Relaxed structures: P63/mmc Mg(10-10) on P-31m BaSb2O6(10-11)

5 cells of Mg(10-10) on 2 of BaSb2O6(10-11), with [2-423] along [2-1-1-3]; the film is strained by −0.5% and −4.3% in the plane and +1.7% along its normal. The learned potential PET-MAD placed the film on the substrate, for up to three pairs of terminations. DFT then relaxed up to 6 Å on each side of the interface, with the rest of the substrate held and the rest of the film rigid, and the same atoms of each slab alone.

The interface (Ba12Mg50O72Sb24), relaxed in r2SCAN+rVV10:
158
Lattice="2.6567 7.3711 0 -10.6268 0 0 0 0 48" pbc="T T F"
O -4.927 1.651 6.894
O 0.386 1.651 6.894
O -9.038 4.401 6.931
O -3.724 4.401 6.931
Sb -5.27 3.341 7.606
Sb 0.043 3.341 7.606
O -6.306 5.062 7.639
O -0.992 5.062 7.639
Ba -8.092 0.346 7.927
Ba -2.778 0.346 7.927
O -6.996 2.744 8.442
O -1.682 2.744 8.442
Sb -7.975 4.484 8.592
Sb -2.661 4.484 8.592
O -3.265 6.346 9.046
O 2.048 6.346 9.046
O -4.256 3.458 9.278
O 1.058 3.458 9.278
O -8.976 0.095 10.442
O -3.662 0.095 10.442
O -7.32 4.647 10.48
O -2.006 4.647 10.48
Sb -7.971 6.458 10.963
Sb -2.658 6.458 10.963
O -6.328 0.771 11.298
O -1.015 0.771 11.298
Ba -5.356 3.263 11.644
Ba -0.042 3.263 11.644
O -4.292 5.729 11.864
O 1.021 5.729 11.864
Sb -7.97 0.045 12.18
Sb -2.657 0.045 12.18
O -8.585 1.878 12.678
O -3.271 1.878 12.678
O -6.949 6.394 12.696
O -1.636 6.394 12.696
O -7.355 0.127 14.078
O -2.042 0.127 14.078
O -6.334 2.982 14.06
O -1.021 2.982 14.06
Sb -7.97 1.96 14.576
Sb -2.657 1.96 14.576
O -8.991 3.647 14.892
O -3.678 3.647 14.892
Ba -7.97 6.124 15.175
Ba -2.657 6.124 15.175
O -9.606 1.231 15.459
O -4.292 1.231 15.459
Sb -5.313 2.917 15.774
Sb 0 2.917 15.774
O -6.949 1.896 16.291
O -1.636 1.896 16.291
O -5.928 4.751 16.273
O -0.615 4.751 16.273
O -4.699 3 17.672
O 0.615 3 17.672
O -3.678 5.854 17.655
O 1.636 5.854 17.655
Sb -5.313 4.833 18.171
Sb 0 4.833 18.171
O -6.334 6.519 18.486
O -1.021 6.519 18.486
Ba -7.97 1.626 18.77
Ba -2.657 1.626 18.77
O -6.949 4.104 19.054
O -1.636 4.104 19.054
Sb -7.97 5.79 19.369
Sb -2.657 5.79 19.369
O -5.928 0.252 19.868
O -0.615 0.252 19.868
O -4.292 4.768 19.886
O 1.021 4.768 19.886
O -8.991 1.356 21.249
O -3.678 1.356 21.249
O -7.355 5.872 21.267
O -2.042 5.872 21.267
Sb -5.313 0.334 21.766
Sb 0 0.334 21.766
O -6.318 2.01 22.085
O -1.038 2.036 22.083
Ba -5.306 4.486 22.343
Ba 0.002 4.523 22.456
O 1.001 6.967 22.546
O -4.279 6.981 22.701
Sb -7.985 1.319 22.961
Sb -2.651 1.266 22.973
O -8.45 3.221 23.344
O -4.264 0.166 23.448
O -9.633 0.309 23.472
O -3.446 2.968 23.685
O -1.903 1.229 24.798
O -7.45 1.412 24.839
O -1.211 4.008 24.955
Sb -7.865 3.424 25.259
O 1.454 5.146 25.27
Sb -2.762 2.852 25.597
Ba -3.059 7.073 25.567
O -5.741 6.01 25.811
Ba -10.454 0.137 25.988
O -9.505 2.713 26.163
O -3.518 4.553 26.214
O -4.172 1.759 26.392
Sb 0.054 4.363 26.409
Sb -5.323 4.704 27.122
O -1.769 2.583 27.328
Mg -3.301 1.411 28.107
O -7.591 5.276 28.518
O -4.76 6.18 28.507
O 0.232 7.193 28.898
Mg -1.393 3.566 29.037
Mg -6.663 0.644 29.125
Mg 1.19 5.444 29.079
Mg -6.557 6.664 29.368
Mg -6.976 3.756 29.701
Mg -9.39 2.169 30.069
Mg -3.951 5.141 30.071
Mg -1.303 6.622 30.067
Mg -1.337 0.762 30.272
Mg -5.284 1.609 31.639
Mg -2.658 3.024 31.825
Mg 0.042 4.465 31.799
Mg -7.962 0.11 32
Mg -7.975 6.003 32.05
Mg -7.963 3.017 32.835
Mg -5.335 4.496 32.763
Mg -2.669 5.989 32.848
Mg -2.71 0.08 32.945
Mg -0.015 1.59 32.956
Mg -6.642 0.837 34.726
Mg -3.985 2.312 34.726
Mg -1.328 3.786 34.726
Mg 1.328 5.26 34.726
Mg -6.642 6.734 34.726
Mg -1.329 0.837 35.694
Mg -9.299 2.311 35.694
Mg -6.642 3.785 35.694
Mg -3.985 5.259 35.694
Mg -1.329 6.734 35.694
Mg -7.971 0.1 37.509
Mg -5.314 1.574 37.509
Mg -2.657 3.048 37.509
Mg -0.001 4.522 37.509
Mg -7.971 5.997 37.509
Mg -2.656 0.098 38.455
Mg 0.001 1.572 38.455
Mg -7.97 3.046 38.455
Mg -5.313 4.521 38.455
Mg -2.656 5.995 38.455
Mg -6.644 0.831 40.327
Mg -3.987 2.305 40.327
Mg -1.331 3.779 40.327
Mg 1.326 5.253 40.327
Mg -6.644 6.728 40.327
Mg -1.329 0.832 41.197
Mg -9.299 2.306 41.197
Mg -6.642 3.78 41.197
Mg -3.985 5.255 41.197
Mg -1.329 6.729 41.197

The strained slab of P63/mmc Mg(10-10) alone (Mg50), relaxed in r2SCAN+rVV10:
50
Lattice="2.6567 7.3711 0 -10.6268 0 0 0 0 25.6" pbc="T T F"
Mg -6.66 0.854 6.663
Mg -4.003 2.328 6.663
Mg -1.347 3.803 6.663
Mg 1.31 5.277 6.663
Mg -6.66 6.751 6.663
Mg -1.347 0.854 7.574
Mg -9.317 2.328 7.574
Mg -6.66 3.803 7.574
Mg -4.003 5.277 7.574
Mg -1.347 6.751 7.574
Mg -7.989 0.117 9.474
Mg -5.332 1.592 9.474
Mg -2.675 3.066 9.474
Mg -0.019 4.54 9.474
Mg -7.989 6.014 9.474
Mg -2.675 0.117 10.466
Mg -0.019 1.592 10.466
Mg -7.989 3.066 10.466
Mg -5.332 4.54 10.466
Mg -2.675 6.014 10.466
Mg -6.661 0.854 12.316
Mg -4.004 2.329 12.316
Mg -1.347 3.803 12.316
Mg 1.309 5.277 12.316
Mg -6.661 6.751 12.316
Mg -1.348 0.854 13.283
Mg -9.318 2.328 13.283
Mg -6.661 3.802 13.283
Mg -4.004 5.277 13.283
Mg -1.348 6.751 13.283
Mg -7.99 0.117 15.098
Mg -5.333 1.591 15.098
Mg -2.676 3.065 15.098
Mg -0.02 4.54 15.098
Mg -7.99 6.014 15.098
Mg -2.675 0.115 16.044
Mg -0.018 1.589 16.044
Mg -7.989 3.063 16.044
Mg -5.332 4.538 16.044
Mg -2.675 6.012 16.044
Mg -6.663 0.848 17.916
Mg -4.006 2.322 17.916
Mg -1.35 3.796 17.916
Mg 1.307 5.271 17.916
Mg -6.663 6.745 17.916
Mg -1.348 0.849 18.786
Mg -9.318 2.323 18.786
Mg -6.661 3.798 18.786
Mg -4.004 5.272 18.786
Mg -1.348 6.746 18.786
